Relaxed structures: Pm-3m BaSnO3(110) on F-43m CuI(110)

1 cell of BaSnO3(110) on 1 of CuI(110), with [001] along [1-10]; the film is strained by +2.6% and +2.6% in the plane and −1.4% along its normal. The learned potential PET-MAD placed the film on the substrate, for up to three pairs of terminations. DFT then relaxed up to 6 Å on each side of the interface, with the rest of the substrate held and the rest of the film rigid, and the same atoms of each slab alone.

The interface (7 Ba, 9 Cu, 9 I, 21 O and 7 Sn atoms), relaxed in r2SCAN+rVV10:
53
Lattice="4.2321 0 0 0 5.9851 0 0 0 51.84" pbc="T T F"
I 2.1 1.431 6.658
Cu 4.214 0.667 7.849
Cu 2.138 2.717 8.84
I 0.013 4.346 8.972
Cu 0.006 5.941 10.973
I 2.12 1.448 11.095
Cu 2.116 2.993 13.17
I 0 4.489 13.17
Cu 0 0 15.286
I 2.116 1.496 15.286
Cu 2.116 2.993 17.402
I 0 4.489 17.402
I 2.122 1.482 19.495
Cu 0.006 5.965 19.558
Cu 2.128 3.01 21.595
I 0.013 4.492 21.675
I 2.139 1.444 23.651
Cu 0.017 5.916 24.03
O 0.059 4.67 25.506
Ba 2.179 3.364 26.637
Sn 0.063 0.163 26.846
O 2.178 0.277 26.931
O 0.062 1.877 27.96
O 0.064 4.768 28.326
Sn 0.064 3.183 29.615
O 2.18 3.156 29.61
Ba 2.18 0.19 29.672
O 0.064 1.681 31.058
O 0.064 4.674 31.058
Sn 0.064 0.185 32.495
O 2.18 0.185 32.495
Ba 2.18 3.177 32.495
O 0.064 1.681 33.933
O 0.064 4.674 33.933
Ba 2.18 0.185 35.371
Sn 0.064 3.177 35.371
O 2.18 3.177 35.371
O 0.064 1.681 36.808
O 0.064 4.674 36.808
Sn 0.064 0.185 38.246
O 2.18 0.185 38.246
Ba 2.18 3.177 38.246
O 0.064 1.681 39.683
O 0.064 4.674 39.683
Ba 2.178 0.215 41.077
Sn 0.063 3.19 41.133
O 2.18 3.155 41.142
O 0.066 4.83 42.351
O 0.063 1.882 42.797
Sn 0.065 0.141 43.9
O 2.181 0.432 43.929
Ba 2.177 3.384 44.151
O 0.062 4.624 45.146

The strained slab of Pm-3m BaSnO3(110) alone (7 Ba, 21 O and 7 Sn atoms), relaxed in r2SCAN+rVV10:
35
Lattice="4.2321 0 0 0 5.9851 0 0 0 33.6" pbc="T T F"
O 0.071 4.634 7.022
Ba 2.187 3.374 8.011
Sn 0.071 0.133 8.272
O 2.187 0.409 8.255
O 0.071 1.862 9.394
O 0.071 4.815 9.818
Sn 0.071 3.183 11.035
O 2.187 3.159 11.037
Ba 2.187 0.21 11.086
O 0.071 1.68 12.488
O 0.071 4.673 12.488
Sn 0.071 0.184 13.925
O 2.187 0.184 13.925
Ba 2.187 3.177 13.925
O 0.071 1.68 15.363
O 0.071 4.673 15.363
Ba 2.187 0.184 16.801
Sn 0.071 3.177 16.801
O 2.187 3.177 16.801
O 0.071 1.68 18.238
O 0.071 4.673 18.238
Sn 0.071 0.184 19.676
O 2.187 0.184 19.676
Ba 2.187 3.177 19.676
O 0.071 1.68 21.113
O 0.071 4.673 21.113
Ba 2.186 0.215 22.507
Sn 0.071 3.189 22.564
O 2.187 3.155 22.572
O 0.073 4.829 23.781
O 0.071 1.882 24.227
Sn 0.072 0.14 25.33
O 2.188 0.431 25.359
Ba 2.185 3.383 25.581
O 0.069 4.623 26.576
